Relaxed crystal structures

Li4Ba (I4/mmm), relaxed in r2SCAN:
{"group": "I4/mmm", "cell": {"a": 5.268, "c": 11.489}, "sites": [["Ba", "2a", 0, 0, 0], ["Li", "4d", 0, 0.5, 0.25], ["Li", "4e", 0, 0, 0.3689]]}

BaMg4 (I4/mmm), relaxed in r2SCAN:
{"group": "I4/mmm", "cell": {"a": 4.893, "c": 13.472}, "sites": [["Ba", "2a", 0, 0, 0], ["Mg", "4d", 0, 0.5, 0.25], ["Mg", "4e", 0, 0, 0.3867]]}

BaTl4 (I4/mmm), relaxed in r2SCAN:
{"group": "I4/mmm", "cell": {"a": 5.217, "c": 12.379}, "sites": [["Ba", "2a", 0, 0, 0], ["Tl", "4d", 0, 0.5, 0.25], ["Tl", "4e", 0, 0, 0.3823]]}

BaCd2Tl2 (I4/mmm), relaxed in r2SCAN:
{"group": "I4/mmm", "cell": {"a": 5.011, "c": 12.165}, "sites": [["Ba", "2a", 0, 0, 0], ["Tl", "4d", 0, 0.5, 0.25], ["Cd", "4e", 0, 0, 0.3856]]}

BaHg2Tl2 (I4/mmm), relaxed in r2SCAN:
{"group": "I4/mmm", "cell": {"a": 4.926, "c": 12.79}, "sites": [["Ba", "2a", 0, 0, 0], ["Tl", "4d", 0, 0.5, 0.25], ["Hg", "4e", 0, 0, 0.3894]]}

BaHg2Pb2 (I4/mmm), relaxed in PBEsol:
{"group": "I4/mmm", "cell": {"a": 4.895, "c": 12.778}, "sites": [["Ba", "2a", 0, 0, 0], ["Pb", "4d", 0, 0.5, 0.25], ["Hg", "4e", 0, 0, 0.3925]]}

BaHg2Pb2 (I4/mmm), relaxed in r2SCAN:
{"group": "I4/mmm", "cell": {"a": 4.963, "c": 12.887}, "sites": [["Ba", "2a", 0, 0, 0], ["Pb", "4d", 0, 0.5, 0.25], ["Hg", "4e", 0, 0, 0.3923]]}
